Relaxed structures from a DFT study of the reaction GeH4(g) → GeH3* + H* (dissociative adsorption) at neighbouring atoms of two dimers in one row (bare Si and bare Si) on clean Si(001)-2×1

They can include metastable forms and reference structures, such as a clean host or a free molecule. Learned potentials proposed many of the starting structures, and made any amorphous part.

A slab (GeH36Si112), relaxed in r2SCAN+rVV10 with the first 64 atoms held:
149
Lattice="15.3748 0 0 0 15.3748 0 0 0 25" pbc="T T F"
H 1.922 0.789 6
H 5.766 0.789 6
H 9.609 0.789 6
H 13.453 0.789 6
H 1.922 3.055 6
H 5.766 3.055 6
H 9.609 3.055 6
H 13.453 3.055 6
H 1.922 4.633 6
H 5.766 4.633 6
H 9.609 4.633 6
H 13.453 4.633 6
H 1.922 6.899 6
H 5.766 6.899 6
H 9.609 6.899 6
H 13.453 6.899 6
H 1.922 8.476 6
H 5.766 8.476 6
H 9.609 8.476 6
H 13.453 8.476 6
H 1.922 10.742 6
H 5.766 10.742 6
H 9.609 10.742 6
H 13.453 10.742 6
H 1.922 12.32 6
H 5.766 12.32 6
H 9.609 12.32 6
H 13.453 12.32 6
H 1.922 14.586 6
H 5.766 14.586 6
H 9.609 14.586 6
H 13.453 14.586 6
Si 1.922 1.922 6.968
Si 5.766 1.922 6.968
Si 9.609 1.922 6.968
Si 13.453 1.922 6.968
Si 1.922 5.766 6.968
Si 5.766 5.766 6.968
Si 9.609 5.766 6.968
Si 13.453 5.766 6.968
Si 1.922 9.609 6.968
Si 5.766 9.609 6.968
Si 9.609 9.609 6.968
Si 13.453 9.609 6.968
Si 1.922 13.453 6.968
Si 5.766 13.453 6.968
Si 9.609 13.453 6.968
Si 13.453 13.453 6.968
Si 0 1.922 8.327
Si 3.844 1.922 8.327
Si 7.687 1.922 8.327
Si 11.531 1.922 8.327
Si 0 5.766 8.327
Si 3.844 5.766 8.327
Si 7.687 5.766 8.327
Si 11.531 5.766 8.327
Si 0 9.609 8.327
Si 3.844 9.609 8.327
Si 7.687 9.609 8.327
Si 11.531 9.609 8.327
Si 0 13.453 8.327
Si 3.844 13.453 8.327
Si 7.687 13.453 8.327
Si 11.531 13.453 8.327
Si 3.872 0.002 9.69
Si 7.647 0.003 9.691
Si 11.563 -0.001 9.682
Si 15.322 0 9.678
Si 3.891 3.843 9.673
Si 7.645 3.846 9.673
Si 11.568 3.843 9.69
Si 15.349 3.842 9.685
Si 3.875 7.687 9.687
Si 7.641 7.689 9.689
Si 11.557 7.691 9.681
Si 15.326 7.69 9.674
Si 3.897 11.532 9.672
Si 7.673 11.521 9.692
Si 11.581 11.527 9.694
Si 15.351 11.533 9.688
Si 1.898 0 10.941
Si 1.943 3.844 10.94
Si 9.596 3.832 10.941
Si 1.902 7.689 10.937
Si 1.949 11.536 10.938
Si 9.604 7.692 10.954
Si 9.632 11.498 10.976
Si 9.612 15.36 10.953
Si 5.757 0.007 11.146
Si 5.767 3.846 11.125
Si 13.464 3.833 11.137
Si 13.442 7.702 11.123
Si 5.776 11.534 11.121
Si 13.474 11.548 11.149
Si 13.442 15.371 11.135
Si 5.754 7.687 11.15
Si 9.555 5.761 12.249
Si 1.92 1.923 12.268
Si 9.598 1.915 12.28
Si 1.924 5.768 12.263
Si 1.926 9.612 12.261
Si 9.6 9.572 12.336
Si 9.643 13.435 12.265
Si 1.922 13.454 12.271
Si 5.763 1.937 12.548
Si 13.452 1.915 12.549
Si 5.761 5.753 12.546
Si 13.492 5.773 12.507
Si 5.752 9.626 12.539
Si 13.477 9.616 12.54
Si 5.76 13.449 12.533
Si 13.434 13.468 12.566
Si 11.457 5.786 13.721
Si 0.105 1.81 13.803
Si 11.424 1.83 13.805
Si 3.736 2.038 13.801
Si 7.782 2.045 13.814
Si 3.736 5.656 13.799
Si 7.788 5.697 13.787
Si 0.115 5.879 13.801
Si 0.12 9.508 13.798
Si 7.764 9.647 13.794
Si 3.735 9.726 13.8
Si 11.487 9.76 13.839
Si 3.742 13.345 13.8
Si 7.797 13.399 13.755
Si 11.398 13.479 13.807
Si 0.1 13.567 13.801
Si 2.864 0.003 14.533
Si 8.697 0.028 14.532
Si 0.983 3.842 14.534
Si 10.482 3.834 14.538
Si 2.859 7.691 14.53
Si 0.99 11.543 14.537
Si 10.666 7.757 14.632
Si 8.307 7.679 14.958
Si 8.49 11.533 15.021
Si 10.902 11.601 15.155
Si 10.909 15.36 15.193
Si 0.642 0 15.26
Si 3.205 3.848 15.262
Si 8.268 3.876 15.252
Si 0.635 7.694 15.261
Si 3.215 11.536 15.264
H 7.852 11.573 16.369
Ge 7.672 7.673 17.247
H 6.147 7.624 17.32
H 8.157 8.949 17.927
H 8.243 6.463 17.974

A slab (GeH36Si112), relaxed in r2SCAN+rVV10 with the first 64 atoms held:
149
Lattice="15.3748 0 0 0 15.3748 0 0 0 25" pbc="T T F"
H 1.922 0.789 6
H 5.766 0.789 6
H 9.609 0.789 6
H 13.453 0.789 6
H 1.922 3.055 6
H 5.766 3.055 6
H 9.609 3.055 6
H 13.453 3.055 6
H 1.922 4.633 6
H 5.766 4.633 6
H 9.609 4.633 6
H 13.453 4.633 6
H 1.922 6.899 6
H 5.766 6.899 6
H 9.609 6.899 6
H 13.453 6.899 6
H 1.922 8.476 6
H 5.766 8.476 6
H 9.609 8.476 6
H 13.453 8.476 6
H 1.922 10.742 6
H 5.766 10.742 6
H 9.609 10.742 6
H 13.453 10.742 6
H 1.922 12.32 6
H 5.766 12.32 6
H 9.609 12.32 6
H 13.453 12.32 6
H 1.922 14.586 6
H 5.766 14.586 6
H 9.609 14.586 6
H 13.453 14.586 6
Si 1.922 1.922 6.968
Si 5.766 1.922 6.968
Si 9.609 1.922 6.968
Si 13.453 1.922 6.968
Si 1.922 5.766 6.968
Si 5.766 5.766 6.968
Si 9.609 5.766 6.968
Si 13.453 5.766 6.968
Si 1.922 9.609 6.968
Si 5.766 9.609 6.968
Si 9.609 9.609 6.968
Si 13.453 9.609 6.968
Si 1.922 13.453 6.968
Si 5.766 13.453 6.968
Si 9.609 13.453 6.968
Si 13.453 13.453 6.968
Si 0 1.922 8.327
Si 3.844 1.922 8.327
Si 7.687 1.922 8.327
Si 11.531 1.922 8.327
Si 0 5.766 8.327
Si 3.844 5.766 8.327
Si 7.687 5.766 8.327
Si 11.531 5.766 8.327
Si 0 9.609 8.327
Si 3.844 9.609 8.327
Si 7.687 9.609 8.327
Si 11.531 9.609 8.327
Si 0 13.453 8.327
Si 3.844 13.453 8.327
Si 7.687 13.453 8.327
Si 11.531 13.453 8.327
Si 3.872 0.002 9.689
Si 7.65 0.001 9.692
Si 11.565 -0.001 9.68
Si 15.325 0.001 9.676
Si 3.892 3.843 9.675
Si 7.65 3.845 9.677
Si 11.567 3.842 9.694
Si 15.344 3.842 9.69
Si 3.875 7.686 9.688
Si 7.647 7.688 9.692
Si 11.562 7.69 9.679
Si 15.328 7.687 9.674
Si 3.892 11.531 9.673
Si 7.662 11.528 9.681
Si 11.577 11.53 9.69
Si 15.345 11.532 9.69
Si 1.9 0.001 10.94
Si 1.943 3.844 10.941
Si 1.902 7.687 10.939
Si 1.944 11.532 10.939
Si 9.598 3.844 10.952
Si 9.613 7.694 10.953
Si 9.616 11.518 10.953
Si 9.615 15.369 10.955
Si 5.757 0.01 11.145
Si 13.447 -0.001 11.13
Si 5.77 3.846 11.128
Si 13.458 3.837 11.148
Si 5.756 7.682 11.149
Si 13.446 7.689 11.121
Si 5.774 11.53 11.119
Si 13.464 11.537 11.153
Si 1.921 1.922 12.268
Si 9.605 1.92 12.282
Si 1.925 5.767 12.268
Si 9.577 5.771 12.264
Si 1.925 9.609 12.264
Si 9.607 9.606 12.289
Si 9.639 13.439 12.267
Si 1.922 13.453 12.267
Si 13.471 5.773 12.532
Si 5.757 9.619 12.535
Si 13.47 9.599 12.54
Si 5.75 13.45 12.525
Si 5.765 1.936 12.55
Si 13.452 1.911 12.553
Si 5.772 5.753 12.552
Si 13.45 13.467 12.555
Si 0.106 1.808 13.804
Si 11.427 1.812 13.813
Si 3.738 2.038 13.803
Si 7.784 2.045 13.819
Si 3.743 5.655 13.8
Si 7.806 5.704 13.792
Si 11.435 5.804 13.759
Si 0.111 5.878 13.802
Si 0.115 9.497 13.801
Si 7.786 9.613 13.769
Si 11.445 9.606 13.783
Si 3.739 9.721 13.798
Si 3.738 13.344 13.799
Si 7.784 13.417 13.75
Si 11.419 13.527 13.8
Si 0.106 13.564 13.801
Si 2.864 0.003 14.534
Si 8.703 0.034 14.536
Si 0.983 3.842 14.535
Si 10.505 3.82 14.539
Si 2.866 7.687 14.536
Si 0.988 11.533 14.533
Si 10.736 7.694 14.947
Si 10.827 11.554 14.917
Si 8.337 7.671 14.983
Si 8.436 11.525 14.993
Si 8.291 3.873 15.243
Si 10.916 15.362 15.237
Si 3.206 3.848 15.262
Si 0.641 7.688 15.265
Si 3.213 11.532 15.259
Si 0.642 15.372 15.261
H 7.895 11.559 16.38
H 5.861 7.646 17.011
Ge 7.384 7.694 17.158
H 7.756 8.975 17.899
H 7.836 6.493 17.979
